Relaxed structures from a DFT study of C2H2 adsorbed on Si-terminated TaSi2(10-12)

They can include metastable forms and reference structures, such as a clean host or a free molecule. Learned potentials proposed many of the starting structures, and made any amorphous part.

A slab (C2H2Si60Ta27), relaxed in rev-vdW-DF2 with the first 45 atoms held:
91
Lattice="14.3049 0 0 -4.6427 10.6756 0 0 0 22.5" pbc="T T F"
Si 10.787 1.638 6
Si 6.519 2.264 6.038
Si -0.298 5.197 6
Si 9.74 5.822 6.038
Si 2.923 8.755 6
Si -1.344 9.381 6.038
Si 13.721 0.529 6.488
Si 2.636 4.087 6.488
Si 5.857 7.646 6.488
Ta 8.317 0.564 6.88
Si 4.068 1.101 6.86
Ta 11.538 4.123 6.88
Si 7.289 4.66 6.86
Ta 0.454 7.681 6.88
Si 10.509 8.218 6.86
Ta 0.257 3.004 7.31
Ta 3.478 6.563 7.31
Ta 6.698 10.121 7.31
Ta 1.67 0.107 7.74
Ta 4.891 3.665 7.74
Ta 8.112 7.224 7.74
Si 9.069 3.049 7.759
Si -2.015 6.607 7.759
Si 1.205 10.166 7.759
Si 12.182 1.921 8.132
Si 1.098 5.48 8.132
Si 4.319 9.038 8.132
Si 6.761 2.045 8.581
Si 2.493 2.671 8.62
Si 9.981 5.604 8.581
Si 5.714 6.229 8.62
Si -1.103 9.162 8.581
Si 8.935 9.788 8.62
Si 9.695 0.936 9.069
Si -1.389 4.494 9.069
Si 1.831 8.053 9.069
Si 0.042 1.508 9.442
Si 3.263 5.067 9.442
Si 6.483 8.625 9.442
Ta 4.291 0.971 9.461
Ta 7.512 4.53 9.461
Ta 10.733 8.088 9.461
Ta 10.536 3.411 9.891
Ta -0.548 6.97 9.891
Ta 2.672 10.528 9.891
Ta 11.951 0.512 10.319
Si 5.05 3.437 10.329
Ta 0.86 4.072 10.306
Si 8.261 6.984 10.313
Ta 4.085 7.624 10.305
Si -2.825 10.563 10.317
Si 8.166 2.319 10.695
Si 11.391 5.914 10.659
Si 0.31 9.443 10.699
Si 12.781 3.13 11.216
Si 5.928 5.992 11.247
Si 1.692 6.635 11.174
Si 9.17 9.55 11.2
Si 4.922 10.203 11.199
Si 2.692 2.454 11.265
Si 5.642 1.355 11.718
Si 8.859 4.909 11.739
Si -2.212 8.481 11.708
Ta 3.505 4.958 12.024
Ta 6.718 8.495 12.013
Ta 0.257 1.408 12.053
Si 10.376 1.913 12.129
Si -0.696 5.479 12.202
Si 2.536 9.022 12.2
Ta 3.311 0.229 12.39
Ta 6.559 3.783 12.429
Ta 9.764 7.345 12.378
Ta 7.899 0.878 12.825
Ta 11.124 4.511 12.796
Ta 0.047 8.02 12.839
Si 12.34 0.049 12.966
Si 1.125 3.814 12.954
Si 4.366 7.321 12.954
Si 4.159 2.665 13.244
Si -3.744 9.772 13.242
Si 7.343 6.222 13.251
Si 12.439 2.341 13.556
Si 1.662 6.179 13.572
Si -2.216 6.892 13.603
Si 4.796 9.648 13.586
Si 0.984 10.41 13.603
Si 8.887 3.14 13.694
C 11.643 3.436 14.833
C 10.243 3.751 14.836
H 12.265 3.901 15.606
H 9.92 4.463 15.607

A slab (C2H2Si60Ta27), relaxed in rev-vdW-DF2 with the first 45 atoms held:
91
Lattice="14.3049 0 0 -4.6427 10.6756 0 0 0 22.5" pbc="T T F"
Si 10.787 1.638 6
Si 6.519 2.264 6.038
Si -0.298 5.197 6
Si 9.74 5.822 6.038
Si 2.923 8.755 6
Si -1.344 9.381 6.038
Si 13.721 0.529 6.488
Si 2.636 4.087 6.488
Si 5.857 7.646 6.488
Ta 8.317 0.564 6.88
Si 4.068 1.101 6.86
Ta 11.538 4.123 6.88
Si 7.289 4.66 6.86
Ta 0.454 7.681 6.88
Si 10.509 8.218 6.86
Ta 0.257 3.004 7.31
Ta 3.478 6.563 7.31
Ta 6.698 10.121 7.31
Ta 1.67 0.107 7.74
Ta 4.891 3.665 7.74
Ta 8.112 7.224 7.74
Si 9.069 3.049 7.759
Si -2.015 6.607 7.759
Si 1.205 10.166 7.759
Si 12.182 1.921 8.132
Si 1.098 5.48 8.132
Si 4.319 9.038 8.132
Si 6.761 2.045 8.581
Si 2.493 2.671 8.62
Si 9.981 5.604 8.581
Si 5.714 6.229 8.62
Si -1.103 9.162 8.581
Si 8.935 9.788 8.62
Si 9.695 0.936 9.069
Si -1.389 4.494 9.069
Si 1.831 8.053 9.069
Si 0.042 1.508 9.442
Si 3.263 5.067 9.442
Si 6.483 8.625 9.442
Ta 4.291 0.971 9.461
Ta 7.512 4.53 9.461
Ta 10.733 8.088 9.461
Ta 10.536 3.411 9.891
Ta -0.548 6.97 9.891
Ta 2.672 10.528 9.891
Ta 11.948 0.513 10.301
Si 5.062 3.446 10.308
Ta 0.868 4.07 10.298
Si 8.267 7 10.31
Ta 4.088 7.62 10.287
Si -2.821 10.554 10.308
Si 8.18 2.324 10.697
Si 11.399 5.886 10.695
Si 0.309 9.447 10.702
Si 12.777 3.086 11.174
Si 1.688 6.635 11.163
Si 9.14 9.573 11.247
Si 4.923 10.197 11.174
Si 2.697 2.452 11.269
Si 5.928 6.019 11.254
Si 8.873 4.924 11.715
Si -2.217 8.486 11.718
Si 5.619 1.352 11.774
Ta 0.282 1.409 12.023
Ta 3.499 4.983 12.011
Ta 6.733 8.521 12.029
Si 10.412 1.918 12.207
Si -0.693 5.473 12.204
Si 2.569 9.008 12.171
Ta 3.306 0.225 12.433
Ta 6.559 3.791 12.381
Ta 9.771 7.347 12.378
Ta 7.925 0.914 12.826
Ta 11.133 4.474 12.837
Ta 0.057 8.027 12.822
Si 12.225 0.261 12.946
Si 1.109 3.84 12.933
Si 4.356 7.371 12.928
Si 4.199 2.803 13.243
Si 7.366 6.223 13.247
Si -3.764 9.775 13.256
Si 12.739 2.626 13.578
Si 8.875 3.293 13.604
Si 1.702 6.222 13.576
Si -2.203 6.872 13.622
Si 4.882 9.745 13.576
Si 1.016 10.404 13.693
C 3.536 1.57 14.468
C 4.223 0.377 14.715
H 2.643 1.807 15.059
H -0.775 10.387 15.512

A slab (C2H2Si60Ta27), relaxed in rev-vdW-DF2 with the first 45 atoms held:
91
Lattice="14.3049 0 0 -4.6427 10.6756 0 0 0 22.5" pbc="T T F"
Si 10.787 1.638 6
Si 6.519 2.264 6.038
Si -0.298 5.197 6
Si 9.74 5.822 6.038
Si 2.923 8.755 6
Si -1.344 9.381 6.038
Si 13.721 0.529 6.488
Si 2.636 4.087 6.488
Si 5.857 7.646 6.488
Ta 8.317 0.564 6.88
Si 4.068 1.101 6.86
Ta 11.538 4.123 6.88
Si 7.289 4.66 6.86
Ta 0.454 7.681 6.88
Si 10.509 8.218 6.86
Ta 0.257 3.004 7.31
Ta 3.478 6.563 7.31
Ta 6.698 10.121 7.31
Ta 1.67 0.107 7.74
Ta 4.891 3.665 7.74
Ta 8.112 7.224 7.74
Si 9.069 3.049 7.759
Si -2.015 6.607 7.759
Si 1.205 10.166 7.759
Si 12.182 1.921 8.132
Si 1.098 5.48 8.132
Si 4.319 9.038 8.132
Si 6.761 2.045 8.581
Si 2.493 2.671 8.62
Si 9.981 5.604 8.581
Si 5.714 6.229 8.62
Si -1.103 9.162 8.581
Si 8.935 9.788 8.62
Si 9.695 0.936 9.069
Si -1.389 4.494 9.069
Si 1.831 8.053 9.069
Si 0.042 1.508 9.442
Si 3.263 5.067 9.442
Si 6.483 8.625 9.442
Ta 4.291 0.971 9.461
Ta 7.512 4.53 9.461
Ta 10.733 8.088 9.461
Ta 10.536 3.411 9.891
Ta -0.548 6.97 9.891
Ta 2.672 10.528 9.891
Ta 11.945 0.503 10.319
Si 5.04 3.438 10.303
Ta 0.861 4.069 10.292
Ta 4.08 7.623 10.323
Si -2.804 10.557 10.308
Si 8.268 7.016 10.359
Si 8.192 2.32 10.69
Si 11.419 5.859 10.68
Si 0.313 9.441 10.694
Si 5.977 6.003 11.116
Si 9.196 9.61 11.149
Si 2.722 2.471 11.247
Si 12.767 3.079 11.173
Si 1.695 6.633 11.171
Si 4.926 10.195 11.203
Si 5.651 1.346 11.713
Si 8.859 4.941 11.729
Si -2.206 8.454 11.701
Ta 0.315 1.441 12.018
Ta 3.531 4.971 12.046
Ta 6.726 8.47 12.074
Si 2.492 9.068 12.146
Si -0.687 5.499 12.196
Si 10.396 1.905 12.255
Ta 3.335 0.232 12.38
Ta 6.535 3.74 12.359
Ta 9.728 7.462 12.446
Ta 7.914 0.897 12.827
Ta 11.13 4.501 12.849
Ta 0.041 8.03 12.844
Si 12.355 0.459 12.943
Si 1.133 3.883 12.923
Si 4.299 7.346 12.989
Si 4.152 2.639 13.248
Si -3.637 9.843 13.173
Si 6.342 6.035 13.47
Si 12.967 2.871 13.6
Si 8.879 3.302 13.623
Si 1.729 6.269 13.585
Si -2.224 6.878 13.636
Si 4.681 9.606 13.605
Si 1 10.418 13.621
C 8.362 8.426 13.838
C 7.525 9.571 13.992
H 8.366 7.752 14.724
H 7.008 9.723 14.951

A slab (C2H2Si60Ta27), relaxed in rev-vdW-DF2 with the first 45 atoms held:
91
Lattice="14.3049 0 0 -4.6427 10.6756 0 0 0 22.5" pbc="T T F"
Si 10.787 1.638 6
Si 6.519 2.264 6.038
Si -0.298 5.197 6
Si 9.74 5.822 6.038
Si 2.923 8.755 6
Si -1.344 9.381 6.038
Si 13.721 0.529 6.488
Si 2.636 4.087 6.488
Si 5.857 7.646 6.488
Ta 8.317 0.564 6.88
Si 4.068 1.101 6.86
Ta 11.538 4.123 6.88
Si 7.289 4.66 6.86
Ta 0.454 7.681 6.88
Si 10.509 8.218 6.86
Ta 0.257 3.004 7.31
Ta 3.478 6.563 7.31
Ta 6.698 10.121 7.31
Ta 1.67 0.107 7.74
Ta 4.891 3.665 7.74
Ta 8.112 7.224 7.74
Si 9.069 3.049 7.759
Si -2.015 6.607 7.759
Si 1.205 10.166 7.759
Si 12.182 1.921 8.132
Si 1.098 5.48 8.132
Si 4.319 9.038 8.132
Si 6.761 2.045 8.581
Si 2.493 2.671 8.62
Si 9.981 5.604 8.581
Si 5.714 6.229 8.62
Si -1.103 9.162 8.581
Si 8.935 9.788 8.62
Si 9.695 0.936 9.069
Si -1.389 4.494 9.069
Si 1.831 8.053 9.069
Si 0.042 1.508 9.442
Si 3.263 5.067 9.442
Si 6.483 8.625 9.442
Ta 4.291 0.971 9.461
Ta 7.512 4.53 9.461
Ta 10.733 8.088 9.461
Ta 10.536 3.411 9.891
Ta -0.548 6.97 9.891
Ta 2.672 10.528 9.891
Ta 11.946 0.51 10.298
Si 5.041 3.449 10.329
Ta 0.853 4.06 10.291
Si 8.296 7.012 10.31
Ta 4.092 7.615 10.345
Si -2.826 10.562 10.3
Si 8.168 2.324 10.707
Si 11.399 5.875 10.695
Si 0.322 9.442 10.694
Si 1.701 6.617 11.147
Si 12.779 3.074 11.171
Si 6.039 6.066 11.152
Si 4.89 10.205 11.19
Si 2.716 2.465 11.255
Si 9.16 9.576 11.251
Si 5.656 1.377 11.707
Si 8.821 4.906 11.749
Si -2.213 8.476 11.706
Ta 0.29 1.407 12.028
Ta 6.727 8.577 11.993
Ta 3.587 4.97 12.071
Si 10.401 1.919 12.201
Si -0.676 5.475 12.2
Si 2.537 9.027 12.212
Ta 3.314 0.211 12.35
Ta 9.791 7.337 12.394
Ta 6.386 3.88 12.524
Ta 7.908 0.898 12.844
Ta 11.108 4.465 12.836
Ta 0.051 8.023 12.826
Si 12.216 0.276 12.939
Si 1.198 3.815 12.938
Si 4.445 7.376 12.995
Si 7.472 6.45 13.239
Si 4.113 2.504 13.318
Si -3.724 9.774 13.252
Si 12.753 2.648 13.573
Si 8.845 3.26 13.61
Si 1.699 6.243 13.556
Si -2.21 6.86 13.601
Si 4.915 9.766 13.608
Si 0.991 10.42 13.608
C 4.987 5.445 13.84
C 6.361 5.395 14.278
H 4.283 5.131 14.631
H 6.593 5.087 15.303

A slab (C2H2Si60Ta27), relaxed in rev-vdW-DF2 with the first 45 atoms held:
91
Lattice="14.3049 0 0 -4.6427 10.6756 0 0 0 22.5" pbc="T T F"
Si 10.787 1.638 6
Si 6.519 2.264 6.038
Si -0.298 5.197 6
Si 9.74 5.822 6.038
Si 2.923 8.755 6
Si -1.344 9.381 6.038
Si 13.721 0.529 6.488
Si 2.636 4.087 6.488
Si 5.857 7.646 6.488
Ta 8.317 0.564 6.88
Si 4.068 1.101 6.86
Ta 11.538 4.123 6.88
Si 7.289 4.66 6.86
Ta 0.454 7.681 6.88
Si 10.509 8.218 6.86
Ta 0.257 3.004 7.31
Ta 3.478 6.563 7.31
Ta 6.698 10.121 7.31
Ta 1.67 0.107 7.74
Ta 4.891 3.665 7.74
Ta 8.112 7.224 7.74
Si 9.069 3.049 7.759
Si -2.015 6.607 7.759
Si 1.205 10.166 7.759
Si 12.182 1.921 8.132
Si 1.098 5.48 8.132
Si 4.319 9.038 8.132
Si 6.761 2.045 8.581
Si 2.493 2.671 8.62
Si 9.981 5.604 8.581
Si 5.714 6.229 8.62
Si -1.103 9.162 8.581
Si 8.935 9.788 8.62
Si 9.695 0.936 9.069
Si -1.389 4.494 9.069
Si 1.831 8.053 9.069
Si 0.042 1.508 9.442
Si 3.263 5.067 9.442
Si 6.483 8.625 9.442
Ta 4.291 0.971 9.461
Ta 7.512 4.53 9.461
Ta 10.733 8.088 9.461
Ta 10.536 3.411 9.891
Ta -0.548 6.97 9.891
Ta 2.672 10.528 9.891
Ta 11.946 0.526 10.301
Si 5.042 3.437 10.314
Ta 0.868 4.07 10.303
Si 8.258 6.999 10.303
Ta 4.084 7.631 10.3
Si -2.804 10.567 10.329
Si 8.17 2.332 10.692
Si 11.404 5.872 10.694
Si 0.301 9.444 10.714
Si 12.778 3.086 11.184
Si 1.693 6.625 11.159
Si 9.135 9.583 11.212
Si 4.92 10.198 11.157
Si 2.704 2.444 11.284
Si 5.916 6.012 11.257
Si -2.213 8.438 11.639
Si 5.621 1.349 11.739
Si 8.863 4.921 11.716
Ta 0.28 1.403 12.025
Ta 3.503 4.956 12.033
Ta 6.728 8.525 12.021
Si 10.403 1.926 12.211
Si -0.701 5.513 12.238
Si 2.552 9.034 12.173
Ta 6.534 3.782 12.39
Ta 9.726 7.367 12.376
Ta 3.282 0.146 12.513
Ta 7.933 0.924 12.82
Ta 11.131 4.467 12.832
Si 12.218 0.257 12.946
Si 1.114 3.836 12.942
Si 4.35 7.401 12.939
Ta 0.048 8.092 12.892
Si 7.362 6.223 13.237
Si -3.777 9.79 13.243
Si 4.147 2.65 13.279
Si 12.723 2.611 13.588
Si 8.87 3.333 13.623
Si 1.754 6.285 13.569
Si -2.36 6.872 13.614
Si 4.961 9.818 13.564
Si 1.146 10.431 13.647
C -1.348 9.466 14.343
C -1.425 8.092 14.687
H -1.063 10.103 15.198
H -1.139 7.781 15.698
